Relaxed structures from a DFT study of an O vacancy near the interface of amorphous Al2O3 on amorphous InGaZn4O7

They can include metastable forms and reference structures, such as a clean host or a free molecule. Learned potentials proposed many of the starting structures, and made any amorphous part.

A reaction's end (Al52Ga11HIn11O154Zn44, charge +1), relaxed in r2SCAN:
273
Lattice="11 0 0 0 11 0 0 0 25.5228" pbc="T T T"
O 8.653 7.735 0.244
Al 10.713 4.572 0.339
Zn 0.931 1.475 0.434
Zn 5.104 8.693 0.404
Ga 6.652 0.507 0.527
Zn 10.654 7.83 0.608
O 7.023 9.714 0.564
In 7.774 5.807 0.818
O 3.272 9.03 0.775
Zn 3.689 3.653 0.917
O 2.934 1.634 1.251
O 6.04 7.108 1.268
Zn 8.69 2.236 1.429
O 3.038 5.471 1.446
O 10.53 1.587 1.846
O 6.975 1.337 2.125
O 7.892 3.973 2.079
O 10.869 4.509 2.123
O 0.827 7.59 2.206
In 7.762 8.473 2.153
In 5.817 3.343 2.392
Zn 4.495 6.523 2.363
Zn 2.365 8.857 2.53
Zn 1.392 5.748 2.558
O 8.613 6.596 2.654
Zn 10.698 10.908 2.804
Ga 2.929 0.949 2.962
O 9.538 9.368 2.987
O 1.629 10.608 3.081
Zn 0.376 2.85 3.202
O 4.91 5.067 3.528
O 3.826 7.956 3.571
O 4.416 0.195 3.686
Zn 10.534 7.749 3.682
O 6.94 9.601 3.659
O 2.23 2.503 3.789
In 8.965 4.835 3.75
Zn 6.365 0.686 3.861
O 5.69 2.594 4.391
O 1.973 5.511 4.448
Zn 5.278 8.963 4.457
Ga 8.663 10.039 4.632
O 10.251 3.403 4.745
In 3.453 3.928 4.711
O 10.295 0.193 4.802
Zn 5.729 5.871 5.037
O 0.963 8.395 4.959
O 9.986 6.325 5.07
Zn 2.656 7.348 5.064
Zn 1.058 10.348 5.18
O 7.683 0.441 5.38
O 7.593 5.094 5.376
Zn 4.3 0.62 5.597
O 6.418 7.496 5.673
In 0.429 4.885 5.78
O 9.001 8.666 5.804
Zn 9.464 1.577 5.946
Ga 8.186 6.917 5.975
O 2.467 0.295 6.138
In 6.5 3.292 6.231
O 4.671 4.641 6.2
O 4.999 9.832 6.162
O 1.878 3.617 6.664
In 10.802 8.008 6.721
O 3.34 7.74 6.829
Zn 6.604 10.843 6.899
O 5.392 1.503 6.997
Zn 1.559 1.689 6.997
O 8.245 2.483 7.165
Zn 5.398 8.232 7.296
Zn 2.914 9.65 7.341
O 0.642 6.195 7.47
O 0.876 9.537 7.534
O 10.759 1.521 7.598
O 8.831 6.97 7.781
Zn 4.726 5.115 8.069
Zn 2.427 6.835 8.232
O 6.304 4.051 8.275
O 6.739 9.614 8.39
Zn 4.27 1.215 8.543
Zn 9.762 2.908 8.547
Ga 2.011 3.862 8.525
O 5.635 6.778 8.561
Zn 0.111 10.893 8.647
Zn 7.059 2.354 8.801
O 2.614 2.154 8.908
Zn 7.335 5.657 8.895
O 3.894 10.329 8.91
Zn 10.287 5.759 8.956
O 3.139 5.142 9.172
In 8.344 8.566 9.196
O 8.836 4.506 9.344
O 0.43 4.021 9.416
O 9.563 10.177 9.677
O 5.73 1.407 9.915
O 2.432 7.734 9.88
O 8.618 2.067 10.08
Zn 5.704 10.26 10.063
O 1.198 0.008 10.278
O 10.478 7.173 10.264
O 7.553 7.101 10.445
Zn 5.539 7.311 10.406
In 2.873 9.64 10.665
Ga 8.603 0.393 10.814
In 2.187 1.732 10.98
Ga 8.46 3.707 11.098
Ga 1.121 7.286 11.053
Zn 3.49 5.14 11.214
O 6.638 3.926 11.336
O 4.791 8.875 11.256
O 7.239 10.314 11.28
Ga 5.457 2.49 11.363
Zn 0.439 4.421 11.367
Zn 10.826 10.017 11.408
O 3.766 3.221 11.594
Zn 9.024 6.956 11.724
O 3.53 0.344 11.79
O 9.638 4.963 11.836
O 4.959 6.157 11.944
O 1.219 8.835 12.041
O 1.725 5.788 12.051
O 9.785 0.426 12.209
O 0.754 2.683 12.155
Zn 6.496 5.328 12.749
O 9.408 8.643 12.657
O 8.474 2.663 12.867
Zn 4.737 7.855 12.968
Zn 7.754 9.579 12.993
O 5.679 1.616 13.091
Ga 10.203 2.007 13.118
Al 4.158 0.544 13.394
O 8.015 6.222 13.619
Zn 0.028 8.578 13.669
Zn 9.688 5.294 13.783
Zn 4.3 3.302 13.914
O 3.018 7.54 13.867
Al 2.013 6.085 13.99
Ga 7.118 2.439 14.076
Zn 1.599 2.683 14.125
O 6.333 8.285 14.117
O 2.723 4.444 14.215
O 0.237 6.668 14.231
O 3.236 1.677 14.28
O 6.178 4.079 14.303
O 4.238 9.988 14.301
O 0.226 1.262 14.402
O 10.536 3.731 14.364
O 7.202 10.605 14.577
O 1.239 9.623 14.812
Al 2.863 8.939 14.908
Al 7.59 7.307 14.961
Al 5.783 9.731 15.229
Al 0.364 10.993 15.515
O 7.763 1.88 15.735
O 9.049 7.825 15.839
Al 8.118 0.176 15.933
O 9.708 10.429 15.92
Al 5.881 4.739 16.024
O 4.385 5.718 15.97
O 1.86 6.035 15.995
O 4.574 3.251 16.118
Al 10.747 3.76 16.08
Al 2.988 4.423 16.096
Al 0.204 6.705 16.053
O 1.492 3.251 16.233
O 6.945 6.326 16.286
O 5.314 0.141 16.528
O 10.084 5.414 16.558
O 3.199 8.457 16.566
O 6.348 8.876 16.689
Al 9.745 8.978 16.93
O 0.9 0.483 17.039
Al 4.792 1.763 17.033
O 7.334 4.107 16.991
O 0.34 8.203 17.053
O 9.834 2.821 17.185
Al 3.473 6.514 17.327
Al 8.446 5.409 17.42
Al 1.6 1.961 17.474
Al 7.932 2.496 17.501
O 7.721 0.013 17.688
Al 6.424 7.468 17.803
Al 1.93 8.71 17.798
O 3.262 1.498 17.907
O 3.081 4.733 17.879
Al 6.06 10.248 17.953
O 6.098 2.302 18.191
O 5.029 6.534 18.395
O 7.762 6.587 18.641
O 2.403 7.223 18.571
O 9.44 9.382 18.636
O 1.061 2.912 18.868
O 2.186 10.061 18.873
Al 10.171 3.05 19.028
O 9.135 4.544 18.989
O 8.769 1.884 19.058
O 6.004 8.816 19.065
Al 8.92 0.119 19.203
O 5.047 0.099 19.336
Al 3.286 0.371 19.298
Al 2.443 4.161 19.375
Al 5.554 2.997 19.682
O 3.786 3.018 20.028
O 1.118 5.268 20.012
Al 5.14 5.949 20.034
Al 9.978 8.421 20.003
Al 8.325 5.628 20.082
O 0.7 8.419 20.159
O 10.649 0.226 20.265
O 6.311 4.574 20.302
Al 2.005 6.963 20.268
Al 5.021 8.663 20.52
Al 1.158 10.142 20.458
O 7.725 10.882 20.515
O 3.523 5.6 20.555
O 9.519 6.832 20.559
Al 6.077 0.34 20.857
O 2.45 0.38 20.899
O 10.478 3.04 20.881
O 3.317 8.319 20.909
O 5.742 2.042 21.16
O 5.848 7.154 21.168
Al 0.577 4.32 21.36
O 9.235 9.073 21.475
Al 10.722 1.449 21.636
O 5.325 9.953 21.652
Al 4.008 2.617 21.829
O 8.134 5.396 21.933
O 2.231 3.741 21.997
O 1.799 6.69 22.06
Al 9.038 7.396 22.186
Al 8.402 10.485 22.163
Al 6.519 4.395 22.278
Al 3.276 5.339 22.409
O 0.848 10.059 22.442
O 9.263 1.049 22.525
O 4.749 4.123 22.485
Al 2.954 8.058 22.68
Al 2.209 0.309 22.77
O 1.024 1.746 22.841
O 10.735 4.888 22.831
O 3.858 1.178 22.948
O 6.838 0.296 22.961
O 7.722 3.283 23.04
Al 5.917 7.256 23.038
O 4.182 6.815 23.13
O 7.661 7.642 23.199
Al 9.029 4.521 23.27
O 10.436 7.566 23.252
O 3.335 9.713 23.402
Al 5.099 10.463 23.381
Al 7.915 1.614 23.52
Al 0.766 6.39 23.572
Al 10.649 9.329 23.593
Al 1.72 3.342 23.787
O 6.345 5.57 23.83
O 8.943 9.86 23.837
O 2.191 5.148 23.932
O 5.808 8.823 24.072
H 5.532 5.207 24.207
O 1.98 7.799 24.228
Al 7.736 8.802 24.605
O 3.231 2.958 24.668
O 2.078 0.308 24.76
Al 3.559 1.288 25.048
Al 2.168 9.468 24.967
O 5.063 0.353 25.085
O 0.516 3.205 25.122
O 9.08 4.697 25.052
O 7.963 1.546 25.244
O 0.349 9.451 25.234
O 0.349 6.123 25.37
Zn 2.518 6.392 25.443

A reaction's end (Al52Ga11HIn11O154Zn44, charge +1), relaxed in r2SCAN:
273
Lattice="11 0 0 0 11 0 0 0 25.5228" pbc="T T T"
Zn 3.453 4.413 0.076
O 8.56 7.767 0.168
Al 10.766 4.593 0.361
Zn 2.211 7.066 0.412
Zn 5.052 8.716 0.417
Ga 6.624 0.547 0.537
Zn 0.919 1.509 0.478
In 7.635 5.847 0.529
Zn 10.514 7.869 0.508
O 7.021 9.779 0.601
O 3.155 8.98 0.754
H 5.033 3.742 0.895
O 2.863 1.6 1.361
Zn 8.656 2.336 1.398
O 3.013 5.677 1.422
O 6.014 7.194 1.369
O 10.469 1.626 1.862
O 7.807 4.077 1.991
O 6.824 1.463 2.12
O 10.886 4.508 2.147
O 0.877 7.602 2.109
In 7.724 8.452 2.133
Zn 4.485 6.571 2.405
In 5.832 3.404 2.5
O 8.757 6.647 2.537
Zn 1.383 5.724 2.62
Zn 2.328 8.937 2.622
Zn 10.638 10.94 2.813
O 9.498 9.389 2.962
Ga 2.862 0.956 3.055
O 1.552 10.631 3.148
Zn 0.336 2.839 3.231
O 4.805 5.013 3.485
Zn 10.474 7.729 3.562
O 3.778 7.978 3.605
O 6.905 9.612 3.636
O 4.362 0.167 3.716
In 8.952 4.896 3.653
Zn 6.301 0.662 3.841
O 2.152 2.485 3.894
O 5.571 2.586 4.408
O 1.925 5.513 4.488
Zn 5.264 8.959 4.468
Ga 8.61 10.044 4.615
O 10.171 3.429 4.723
O 10.232 0.199 4.809
In 3.365 3.905 4.796
O 0.885 8.373 4.883
Zn 5.668 5.84 4.997
O 9.928 6.336 5.07
Zn 2.589 7.362 5.084
O 7.625 0.465 5.348
O 7.531 5.077 5.27
Zn 0.965 10.331 5.255
Zn 4.27 0.596 5.633
O 6.35 7.468 5.632
In 0.348 4.871 5.793
O 8.911 8.675 5.801
Zn 9.421 1.589 5.94
Ga 8.123 6.907 5.943
O 2.435 0.283 6.149
In 6.472 3.29 6.23
O 4.642 4.657 6.202
O 5.007 9.828 6.172
O 1.841 3.627 6.663
In 10.728 7.978 6.655
O 3.286 7.761 6.831
Zn 6.599 10.855 6.904
O 5.368 1.512 6.999
Zn 1.543 1.685 7.015
O 8.213 2.49 7.16
Zn 5.363 8.242 7.299
O 0.786 9.559 7.422
Zn 2.853 9.652 7.368
O 0.592 6.199 7.458
O 10.731 1.525 7.587
O 8.768 6.948 7.752
Zn 4.712 5.133 8.079
Zn 2.38 6.826 8.223
O 6.291 4.069 8.259
O 6.729 9.629 8.393
Ga 2 3.862 8.531
Zn 4.26 1.209 8.558
Zn 9.749 2.902 8.555
O 5.619 6.795 8.55
Zn 0.078 10.881 8.631
Zn 7.041 2.377 8.817
O 2.588 2.144 8.879
Zn 7.334 5.666 8.883
O 3.87 10.323 8.905
Zn 10.272 5.752 8.973
O 3.119 5.154 9.162
In 8.328 8.56 9.181
O 8.822 4.497 9.344
O 0.418 4.022 9.417
O 9.544 10.17 9.666
O 2.381 7.755 9.85
O 5.721 1.405 9.917
O 8.604 2.064 10.077
Zn 5.698 10.258 10.073
O 1.185 10.991 10.249
O 10.459 7.175 10.262
O 7.548 7.097 10.435
Zn 5.537 7.3 10.409
In 2.863 9.63 10.675
Ga 8.594 0.389 10.813
In 2.171 1.716 10.967
Ga 8.455 3.7 11.11
Ga 1.105 7.284 11.055
Zn 3.486 5.123 11.237
O 4.782 8.866 11.247
O 6.63 3.917 11.335
O 7.231 10.317 11.291
Ga 5.439 2.487 11.373
Zn 0.437 4.414 11.379
Zn 10.81 9.998 11.402
O 3.738 3.201 11.518
Zn 9.009 6.96 11.735
O 3.522 0.336 11.785
O 9.636 4.959 11.835
O 4.962 6.149 11.944
O 1.723 5.787 12.043
O 1.219 8.833 12.04
O 0.749 2.672 12.147
O 9.792 0.427 12.19
O 9.423 8.656 12.644
Zn 6.494 5.314 12.761
O 8.48 2.656 12.872
Zn 4.751 7.853 12.973
Zn 7.761 9.58 13.001
O 5.672 1.618 13.1
Ga 10.208 1.995 13.12
Al 4.151 0.539 13.391
O 8.025 6.232 13.602
Zn 0.033 8.59 13.683
Zn 9.696 5.295 13.787
O 3.027 7.54 13.858
Zn 4.33 3.271 14.009
Al 2.026 6.08 13.999
Ga 7.135 2.418 14.094
Zn 1.599 2.69 14.127
O 6.353 8.305 14.097
O 2.749 4.436 14.205
O 0.245 6.676 14.221
O 3.224 1.669 14.27
O 6.204 4.067 14.312
O 4.249 9.988 14.299
O 0.227 1.257 14.407
O 10.563 3.738 14.365
O 7.227 10.617 14.585
O 1.257 9.63 14.818
Al 2.877 8.934 14.91
Al 7.597 7.313 14.956
Al 5.797 9.749 15.23
Al 0.386 0 15.537
O 7.813 1.871 15.745
O 9.053 7.836 15.836
Al 8.145 0.163 15.955
Al 5.913 4.753 16.031
O 4.394 5.707 15.97
O 1.865 6.019 15.973
Al 0.223 6.707 16.046
O 9.738 10.421 15.951
O 4.602 3.24 16.134
Al 10.78 3.771 16.085
Al 2.997 4.432 16.108
O 1.518 3.256 16.242
O 6.923 6.335 16.253
O 5.342 0.148 16.529
O 10.113 5.419 16.558
O 3.216 8.441 16.561
O 6.341 8.871 16.679
O 0.928 0.516 17.048
O 7.384 4.122 16.971
Al 9.754 8.962 16.96
Al 4.834 1.765 17.077
O 0.356 8.193 17.05
O 9.87 2.847 17.203
Al 8.504 5.401 17.448
Al 3.523 6.508 17.352
Al 1.634 1.984 17.506
Al 7.979 2.513 17.498
O 7.753 10.964 17.703
Al 6.45 7.461 17.789
Al 1.949 8.682 17.793
O 3.293 1.506 17.933
O 3.107 4.736 17.885
Al 6.082 10.226 17.951
O 6.175 2.294 18.184
O 5.053 6.548 18.401
O 7.807 6.607 18.589
O 2.432 7.212 18.578
O 9.48 9.355 18.679
O 1.107 2.926 18.908
O 2.189 10.034 18.859
Al 10.198 3.065 19.046
O 9.15 4.551 19.021
O 8.809 1.866 19.055
O 6.044 8.805 19.075
Al 8.959 0.099 19.217
O 5.071 0.088 19.312
Al 3.304 0.335 19.283
Al 2.544 4.181 19.421
Al 5.727 3.053 19.685
O 3.943 3.073 20.039
O 1.168 5.284 20.009
Al 5.205 5.933 20.04
O 6.463 4.655 20.108
Al 8.194 5.583 20.089
Al 9.998 8.388 20.057
O 0.725 8.375 20.189
O 10.673 0.223 20.257
Al 2.054 6.955 20.283
Al 1.174 10.12 20.456
O 7.767 10.815 20.537
O 3.582 5.591 20.563
O 9.385 6.841 20.571
Al 5.087 8.624 20.551
Al 6.108 0.32 20.806
O 2.453 0.372 20.858
O 10.496 3.057 20.898
O 3.358 8.314 20.913
O 5.894 2.037 21.125
O 5.895 7.118 21.199
Al 0.648 4.312 21.339
Al 10.735 1.445 21.615
O 9.431 9.094 21.602
O 5.377 9.948 21.653
Al 4.215 2.626 21.812
O 2.305 3.767 21.979
O 8.175 5.426 22.105
O 1.867 6.642 22.09
Al 9.011 7.327 22.232
Al 8.421 10.463 22.192
Al 3.344 5.353 22.44
O 0.908 10.065 22.431
O 9.272 1.065 22.511
O 4.881 4.161 22.534
Al 2.282 0.345 22.714
Al 3.002 8.065 22.682
O 3.972 1.139 22.798
O 1.052 1.755 22.801
Al 6.577 4.553 22.86
O 10.886 4.801 22.884
O 6.863 0.285 23.034
O 4.221 6.836 23.131
O 7.622 7.864 23.099
O 7.783 3.296 23.21
Al 5.936 7.271 23.151
Al 9.176 4.472 23.295
O 10.44 7.464 23.282
O 3.346 9.748 23.394
Al 5.082 10.55 23.355
Al 10.623 9.285 23.462
Al 7.955 1.592 23.556
Al 0.885 6.374 23.631
Al 1.701 3.301 23.705
O 8.973 9.921 23.88
O 2.317 5.11 24.024
O 5.77 8.873 24.14
O 6.454 5.748 24.168
O 1.972 7.844 24.182
O 3.229 2.851 24.571
Al 7.689 8.924 24.583
O 2.087 0.357 24.76
Al 2.111 9.546 24.872
O 5.023 0.404 25.127
O 0.575 3.223 25.139
O 9.17 4.69 25.069
O 0.312 9.446 25.154
Al 3.517 1.301 25.277
O 7.982 1.534 25.289
O 0.387 6.158 25.408

A reaction's end (Al52Ga11HIn11O154Zn44, charge +1), relaxed in r2SCAN:
273
Lattice="11 0 0 0 11 0 0 0 25.5228" pbc="T T T"
Zn 0.525 1.314 0.071
O 8.644 7.761 0.197
Al 10.727 4.603 0.337
Ga 6.653 0.515 0.539
Zn 4.207 4.181 0.494
Zn 5.093 8.72 0.465
In 7.634 5.83 0.594
Zn 10.618 7.847 0.589
O 7.053 9.746 0.591
O 3.247 9.062 0.776
O 3.382 1.471 1.37
Zn 8.669 2.264 1.437
O 3.142 5.627 1.368
O 6.037 7.212 1.355
H 2.986 2.347 1.461
O 10.507 1.533 1.756
O 7.899 3.97 2.034
O 6.886 1.393 2.123
O 10.943 4.496 2.101
In 7.766 8.433 2.149
O 0.83 7.573 2.172
In 5.835 3.398 2.369
Zn 4.529 6.589 2.422
Zn 1.465 5.738 2.495
O 8.626 6.549 2.517
Zn 2.344 8.819 2.528
Zn 10.702 10.892 2.788
O 9.548 9.344 2.977
Ga 2.961 0.813 3.105
Zn 0.38 2.817 3.119
O 1.618 10.568 3.083
O 4.886 5.059 3.516
O 2.271 2.482 3.641
Zn 10.542 7.726 3.648
O 3.808 7.984 3.606
In 8.965 4.848 3.667
O 6.958 9.595 3.655
O 4.456 0.068 3.788
Zn 6.367 0.687 3.86
O 5.588 2.591 4.365
O 1.987 5.483 4.405
Zn 5.265 9.016 4.457
Ga 8.656 10.025 4.616
O 10.255 3.386 4.668
In 3.459 3.888 4.695
O 10.286 0.191 4.775
O 0.949 8.358 4.945
Zn 5.715 5.863 5.028
O 9.967 6.312 5.028
Zn 2.643 7.323 5.066
O 7.585 5.071 5.315
Zn 0.999 10.309 5.261
O 7.68 0.444 5.369
Zn 4.343 0.609 5.679
In 0.422 4.864 5.719
O 6.419 7.478 5.662
O 8.992 8.661 5.801
Zn 9.469 1.591 5.911
Ga 8.184 6.896 5.947
O 2.477 0.308 6.09
In 6.502 3.295 6.203
O 4.665 4.628 6.191
O 5.027 9.814 6.215
O 1.875 3.598 6.617
In 10.789 7.976 6.707
O 3.332 7.737 6.821
Zn 6.652 10.821 6.916
O 5.442 1.504 7.027
Zn 1.565 1.667 7.008
O 8.254 2.499 7.132
Zn 5.415 8.208 7.296
Zn 2.93 9.644 7.331
O 0.641 6.164 7.43
O 0.851 9.579 7.432
O 10.754 1.515 7.575
O 8.841 6.947 7.756
Zn 4.727 5.099 8.064
Zn 2.426 6.815 8.213
O 6.311 4.047 8.255
O 6.77 9.604 8.409
Zn 9.758 2.899 8.532
Ga 2.008 3.861 8.486
Zn 4.283 1.219 8.562
O 5.632 6.763 8.558
Zn 0.102 10.886 8.631
Zn 7.056 2.348 8.781
O 2.608 2.147 8.867
Zn 7.336 5.644 8.891
Zn 10.289 5.74 8.937
O 3.891 10.333 8.902
O 3.131 5.138 9.15
In 8.375 8.539 9.195
O 8.836 4.494 9.337
O 0.433 4.013 9.392
O 9.567 10.171 9.67
O 2.389 7.756 9.835
O 5.739 1.401 9.92
O 8.612 2.058 10.065
Zn 5.715 10.248 10.065
O 10.461 7.172 10.234
O 1.2 0.005 10.251
O 7.555 7.085 10.435
Zn 5.545 7.298 10.405
In 2.873 9.636 10.659
Ga 8.598 0.386 10.808
In 2.185 1.73 10.959
Ga 1.106 7.288 11.031
Ga 8.458 3.698 11.092
Zn 3.484 5.126 11.216
O 4.786 8.863 11.243
O 6.636 3.923 11.332
O 7.236 10.319 11.295
Ga 5.451 2.489 11.366
Zn 0.438 4.417 11.35
Zn 10.83 10.023 11.4
O 3.751 3.207 11.529
Zn 9.017 6.95 11.727
O 3.522 0.339 11.786
O 9.639 4.957 11.826
O 4.954 6.15 11.94
O 1.719 5.792 12.029
O 1.217 8.833 12.024
O 0.751 2.682 12.14
O 9.791 0.43 12.193
O 9.41 8.647 12.636
Zn 6.489 5.317 12.752
O 8.476 2.662 12.869
Zn 4.741 7.853 12.968
Zn 7.755 9.577 13.003
O 5.671 1.624 13.098
Ga 10.206 2.006 13.111
Al 4.149 0.546 13.39
O 8.013 6.225 13.606
Zn 0.024 8.585 13.659
Zn 9.684 5.29 13.775
O 3.016 7.544 13.856
Zn 4.319 3.284 13.986
Al 2.01 6.087 13.984
Ga 7.126 2.434 14.088
Zn 1.596 2.697 14.118
O 6.336 8.296 14.11
O 2.739 4.448 14.2
O 0.228 6.675 14.21
O 3.224 1.678 14.271
O 6.188 4.077 14.313
O 4.236 9.992 14.302
O 0.226 1.265 14.397
O 10.55 3.741 14.365
O 7.209 10.61 14.588
O 1.238 9.627 14.8
Al 2.861 8.94 14.905
Al 7.586 7.306 14.956
Al 5.78 9.744 15.236
Al 0.37 -0.001 15.514
O 7.78 1.881 15.746
O 9.045 7.84 15.822
Al 8.123 0.176 15.949
O 9.718 10.437 15.936
Al 5.893 4.757 16.034
O 4.385 5.726 15.972
O 1.846 6.034 15.964
Al 0.197 6.715 16.034
O 4.582 3.254 16.138
Al 10.761 3.779 16.084
Al 2.983 4.449 16.094
O 1.503 3.262 16.233
O 6.926 6.337 16.273
O 5.321 0.153 16.535
O 10.092 5.426 16.566
O 3.19 8.458 16.565
O 6.315 8.874 16.696
Al 9.739 8.976 16.937
O 0.928 0.496 17.026
O 7.352 4.119 16.983
O 0.337 8.205 17.041
Al 4.813 1.772 17.072
O 9.849 2.848 17.195
Al 3.497 6.535 17.343
Al 1.615 1.974 17.478
Al 7.949 2.514 17.509
Al 8.471 5.404 17.455
O 7.729 10.981 17.697
Al 6.434 7.47 17.809
Al 1.918 8.705 17.796
O 3.272 1.513 17.936
O 3.078 4.763 17.869
Al 6.061 10.235 17.959
O 6.133 2.296 18.212
O 5.019 6.578 18.413
O 7.782 6.605 18.617
O 2.397 7.227 18.575
O 9.452 9.362 18.652
O 1.077 2.925 18.875
O 2.159 10.053 18.877
Al 10.176 3.064 19.038
O 9.115 4.538 19.024
O 8.797 1.867 19.05
O 6.043 8.818 19.098
Al 8.928 0.101 19.209
O 5.039 0.081 19.32
Al 3.281 0.347 19.292
Al 2.466 4.175 19.361
Al 5.636 3.06 19.698
O 3.845 3.11 20.031
O 1.153 5.265 20.032
Al 5.169 5.952 20.05
Al 9.954 8.357 20.011
O 6.394 4.649 20.1
Al 8.166 5.56 20.111
O 0.683 8.387 20.174
O 10.66 0.227 20.276
Al 2.029 6.97 20.279
Al 1.147 10.122 20.464
O 7.725 10.88 20.523
O 3.546 5.643 20.59
O 9.399 6.794 20.582
Al 5.061 8.644 20.56
Al 6.066 0.345 20.82
O 2.458 0.386 20.895
O 10.501 3.046 20.892
O 3.325 8.361 20.913
O 5.734 2.036 21.156
O 5.85 7.137 21.227
Al 0.624 4.304 21.369
O 9.289 9.079 21.491
Al 10.721 1.451 21.633
O 5.327 9.979 21.666
Al 4.058 2.696 21.817
O 2.284 3.747 22.049
O 8.08 5.388 22.067
O 1.815 6.714 22.074
Al 8.992 7.386 22.201
Al 8.413 10.477 22.16
Al 3.307 5.407 22.44
O 0.884 10.057 22.446
O 9.256 1.072 22.514
O 4.81 4.192 22.54
Al 2.234 0.349 22.738
Al 2.949 8.128 22.675
O 10.788 4.885 22.83
O 1.002 1.741 22.875
Al 6.515 4.535 22.865
O 6.866 0.268 23.006
O 3.794 1.329 22.999
O 7.726 3.282 23.222
O 4.163 6.886 23.171
Al 5.916 7.24 23.179
O 7.623 7.793 23.154
Al 9.101 4.494 23.284
O 10.411 7.549 23.261
O 3.345 9.804 23.415
Al 5.168 10.424 23.41
Al 7.936 1.584 23.561
Al 0.769 6.406 23.564
Al 10.658 9.315 23.561
Al 1.755 3.396 23.833
O 8.984 9.906 23.844
O 2.229 5.193 23.965
O 5.784 8.837 24.149
O 6.391 5.717 24.182
O 1.933 7.901 24.193
Al 7.752 8.872 24.61
O 2.08 0.388 24.837
O 3.196 3.018 24.86
O 5.1 0.384 25.039
Al 3.613 1.333 24.99
O 9.127 4.717 25.05
Al 2.155 9.543 24.976
O 0.473 3.206 25.084
O 0.327 9.534 25.231
O 8.034 1.479 25.282
O 0.378 6.153 25.366
Zn 2.53 6.561 25.422
